Relaxed point defects in Nb3AlC (Cmcm)

Each is one defect in a periodic cell, named by the atoms that it adds and removes. Nearby atoms may have rearranged, and its site needn't be the most stable one. Unless it was free, the lattice is the bulk crystal's, which may come from another functional.

One interstitial C atom (Al14C15Nb42), relaxed in r2SCAN with the lattice free:
71
Lattice="0 0 8.6231 11.3121 5.4411 0 22.6243 21.7646 0" pbc="T T T"
C 11.312 5.454 0.003
C 17.781 16.336 0.003
Nb 14.547 9.48 0.166
Nb 6.483 4.001 0.376
Nb 11.298 9.443 0.376
Nb 16.168 14.894 0.367
Nb 19.383 14.908 0.408
Nb 24.237 20.335 0.367
Nb 32.334 25.79 0.408
Al 4.764 2.738 2.151
Nb 8.072 5.951 2.151
Nb 11.329 5.969 2.151
Al 9.689 8.122 2.151
Al 13.017 8.179 2.151
C 14.547 9.722 2.151
Nb 12.997 11.274 2.151
Nb 16.097 11.274 2.151
Al 17.747 13.545 2.151
Al 14.547 13.552 2.151
Nb 21.021 16.834 2.151
Nb 17.765 16.852 2.151
Al 22.658 18.986 2.151
Nb 25.859 22.15 2.151
Al 30.716 24.446 2.151
Nb 6.483 4.001 3.927
Nb 11.298 9.443 3.927
Nb 16.168 14.894 3.936
Nb 19.383 14.908 3.895
Nb 24.237 20.335 3.936
Nb 32.334 25.79 3.895
Nb 14.547 9.48 4.136
C 8.089 5.443 4.304
C 11.312 5.454 4.3
C 12.912 10.917 4.331
C 16.181 10.917 4.331
C 17.781 16.336 4.3
C 21.005 16.325 4.304
C 25.859 21.76 4.317
Nb 1.627 1.438 4.669
Nb 9.703 6.886 4.697
Nb 17.794 12.317 4.683
Nb 19.39 17.768 4.697
Nb 22.611 17.759 4.683
Nb 27.466 23.203 4.669
Nb 14.547 12.364 4.758
Al 3.234 2.688 6.463
Nb 8.091 4.962 6.463
Al 11.317 8.212 6.463
Nb 12.897 10.429 6.463
Nb 16.196 10.429 6.463
Al 16.215 13.661 6.463
Al 19.385 13.667 6.463
Nb 21.002 15.845 6.463
Nb 17.779 15.874 6.463
Al 21.02 19.108 6.463
Al 24.19 19.102 6.463
Nb 25.859 21.24 6.463
Nb 22.626 21.315 6.463
Al 29.088 24.535 6.463
Nb 9.703 6.886 8.229
Nb 17.794 12.317 8.243
Nb 14.547 12.364 8.168
Nb 19.39 17.768 8.229
Nb 22.611 17.759 8.243
Nb 1.627 1.438 8.257
Nb 27.466 23.203 8.257
C 8.089 5.443 8.622
C 12.912 10.917 8.595
C 16.181 10.917 8.595
C 21.005 16.325 8.622
C 25.859 21.76 8.609
